Relaxed structures: P21/c Bi2O3(10-1) on P-4m2 Si3Ge(110) [diamond structure (100)]

1 cell of Bi2O3(10-1) on 2 of Si3Ge(110), with [010] along [1-1-1]; the film is strained by +3.5% and −3.8% in the plane and +0.3% along its normal. The learned potential PET-MAD placed the film on the substrate, for up to three pairs of terminations. DFT then relaxed up to 6 Å on each side of the interface, with the rest of the substrate held and the rest of the film rigid, and the same atoms of each slab alone.

The interface (28 Bi, 18 Ge, 8 H, 42 O and 54 Si atoms), relaxed in r2SCAN+rVV10:
150
Lattice="5.4703 5.496 0 -5.4703 5.496 0 0 0 60.48" pbc="T T F"
H -0.572 2.247 7.647
H -0.572 7.742 7.647
H -2.292 6.042 7.659
H 3.178 6.042 7.659
Si -1.434 6.899 8.521
Si 4.036 6.899 8.521
H -4.694 4.768 8.904
H 0.777 4.768 8.904
H -3.506 3.559 9.04
H 1.964 3.559 9.04
Ge -0.071 0.075 9.885
Si -2.693 2.713 9.943
Ge -0.071 5.571 9.885
Si -2.693 8.209 9.943
Si 1.349 1.402 11.256
Si -1.342 4.1 11.257
Si 1.349 6.898 11.256
Si -1.342 9.596 11.257
Si 0.01 2.757 12.635
Ge -2.738 5.491 12.617
Ge 2.733 5.491 12.617
Si 0.01 8.253 12.635
Si -1.371 1.41 13.987
Si 1.377 4.093 13.996
Si -1.371 6.906 13.987
Si 1.377 9.589 13.996
Ge 0 0 15.36
Si -2.735 2.748 15.36
Si 2.735 2.748 15.36
Ge 0 5.496 15.36
Si 1.368 1.401 16.728
Si -1.368 4.095 16.728
Si 1.368 6.897 16.728
Si -1.368 9.591 16.728
Si 0 2.748 18.095
Ge -2.735 5.496 18.095
Ge 2.735 5.496 18.095
Si 0 8.244 18.095
Si -1.368 1.401 19.463
Si 1.368 4.095 19.463
Si -1.368 6.897 19.463
Si 1.368 9.591 19.463
Ge 0 0 20.83
Si -2.735 2.748 20.83
Si 2.735 2.748 20.83
Ge 0 5.496 20.83
Si 1.368 1.401 22.198
Si -1.368 4.095 22.198
Si 1.368 6.897 22.198
Si -1.368 9.591 22.198
Si 0 2.748 23.566
Ge -2.735 5.496 23.566
Ge 2.735 5.496 23.566
Si 0 8.244 23.566
Si -1.368 1.401 24.933
Si 1.368 4.095 24.933
Si -1.368 6.897 24.933
Si 1.368 9.591 24.933
Ge 0 0 26.301
Si -2.735 2.748 26.301
Si 2.735 2.748 26.301
Ge 0 5.496 26.301
Si 1.345 1.418 27.671
Si -1.365 4.071 27.709
Si 1.386 6.899 27.674
Si -1.357 9.594 27.666
Ge -2.788 5.49 29.017
Ge 2.771 5.504 29.05
Si 0.034 8.279 29.027
Si 0.01 2.719 29.127
Si -1.336 6.86 30.298
Si 1.4 4.133 30.447
Si 4.091 6.859 30.53
Si 1.358 9.618 30.475
Ge -0.028 5.523 31.737
Si -2.463 8.387 31.654
Si -2.717 2.798 31.811
Ge -0.174 10.799 31.97
Si -1.397 4.218 33.133
Si -1.011 9.017 33.366
Bi -3.904 6.91 33.533
Bi 1.053 7.206 33.564
O -2.493 5.231 33.802
O -0.355 3.435 34.112
O -1.821 9.143 34.717
O -3.933 6.948 35.535
O -2.323 2.646 36.195
Bi -3.458 4.67 36.224
Bi -0.328 3.361 36.403
O -1.405 5.184 36.559
O 4.311 5.291 36.794
Bi 2.163 6.304 36.765
Bi -1.641 8.757 37.06
O 0.613 7.841 37.464
O 1.813 4.029 37.691
O -3.66 5.015 38.326
Bi -0.456 0.651 38.8
O 2.822 6.618 38.758
O -0.819 9.507 39.203
O -0.673 3.885 39.288
Bi -1.795 5.916 39.277
Bi 1.169 8.398 39.431
Bi 1.379 4.255 39.835
O 2.041 2.084 40.082
O 0.288 6.534 40.32
O -0.534 0.782 41.022
O -2.285 5.227 41.26
Bi -1.621 3.059 41.501
O 0.428 3.459 41.963
Bi 4.002 4.454 41.977
Bi -3.914 6.926 42.058
O 0.529 8.842 42.073
Bi 0.168 6.766 42.528
O 2.305 6.137 42.772
O -2.126 7.88 43.018
O -1.871 3.204 43.715
O 4.64 4.945 43.963
Bi -4.164 4.319 44.206
Bi -0.092 4.167 44.68
O 0.948 7.742 44.666
O 1.045 2.129 44.77
Bi 2.947 6.631 44.754
Bi -2.378 8.029 45.229
O -1.715 5.859 45.476
O 2.002 4.812 45.714
O -4.291 4.556 46.415
O -0.571 3.506 46.653
Bi 0.092 1.337 46.895
O 2.217 7.111 47.445
O -3.329 7.195 47.375
Bi 0.236 8.246 47.368
Bi -2.197 5.206 47.452
Bi 1.859 5.053 47.932
O 4.015 4.419 48.112
O -0.446 6.226 48.499
O -0.233 1.478 49.073
O 0.885 8.803 49.334
Bi -2.36 2.488 49.561
O 2.632 5.978 49.993
Bi 1.605 2.467 50.087
Bi 4.631 4.758 50.111
O -2.636 5.787 50.304
Bi -0.542 6.469 50.684
O -1.718 8.397 50.809
O 0.168 4.104 50.877
O -2.384 2.931 51.782
O 0.976 1.627 51.939
Bi -3.432 5.111 52.134
Bi -0.541 3.407 52.687
O -1.496 5.445 52.822

The strained slab of P21/c Bi2O3(10-1) alone (28 Bi and 42 O atoms), relaxed in r2SCAN+rVV10:
70
Lattice="5.4703 5.496 0 -5.4703 5.496 0 0 0 32" pbc="T T F"
O -2.444 5.666 6.579
Bi 2.058 2.215 6.68
Bi -0.511 6.006 7.259
O 0.522 3.996 7.431
O -1.592 8.207 7.596
O 1.338 1.515 8.478
O -2.236 2.728 8.575
Bi -3.42 4.655 8.694
O -1.312 5.338 9.086
Bi -0.097 3.159 9.286
Bi 2.369 6.359 9.266
O 4.371 5.145 9.384
Bi -1.593 8.636 9.806
O 0.64 7.814 10.037
O 1.749 4.151 10.293
O -3.495 4.907 10.867
O 2.988 6.685 11.258
Bi -0.329 0.578 11.447
Bi -1.745 5.914 11.919
O -0.687 9.508 11.937
O -0.62 3.922 11.999
Bi 1.279 8.38 12.002
Bi 1.433 4.291 12.47
O 2.096 2.12 12.716
O 0.343 6.57 12.955
O -0.48 0.818 13.656
O -2.23 5.263 13.894
Bi -1.567 3.095 14.136
O 0.482 3.495 14.598
Bi 4.056 4.489 14.612
Bi -3.859 6.962 14.693
O 0.584 8.877 14.708
Bi 0.223 6.802 15.162
O 2.36 6.173 15.407
O -2.072 7.916 15.652
O -1.816 3.24 16.35
O 4.694 4.98 16.598
Bi -4.109 4.355 16.841
Bi -0.037 4.203 17.315
O 1.003 7.777 17.3
O 1.099 2.164 17.405
Bi 3.002 6.666 17.389
Bi -2.323 8.065 17.863
O -1.661 5.894 18.11
O 2.056 4.848 18.349
O -4.236 4.592 19.05
O -0.517 3.541 19.288
Bi 0.147 1.373 19.53
O -3.275 7.23 20.009
Bi 0.291 8.281 20.003
Bi -2.143 5.242 20.087
O 2.272 7.146 20.079
Bi 1.914 5.089 20.567
O 4.07 4.455 20.747
O -0.391 6.262 21.133
O -0.178 1.514 21.708
O 0.94 8.838 21.969
Bi -2.305 2.524 22.195
O 2.687 6.013 22.628
Bi 1.66 2.503 22.722
Bi 4.686 4.794 22.746
O -2.581 5.822 22.938
Bi -0.487 6.505 23.319
O -1.663 8.433 23.444
O 0.222 4.14 23.512
O -2.33 2.966 24.416
O 1.031 1.662 24.574
Bi -3.377 5.147 24.769
Bi -0.486 3.442 25.321
O -1.442 5.481 25.457
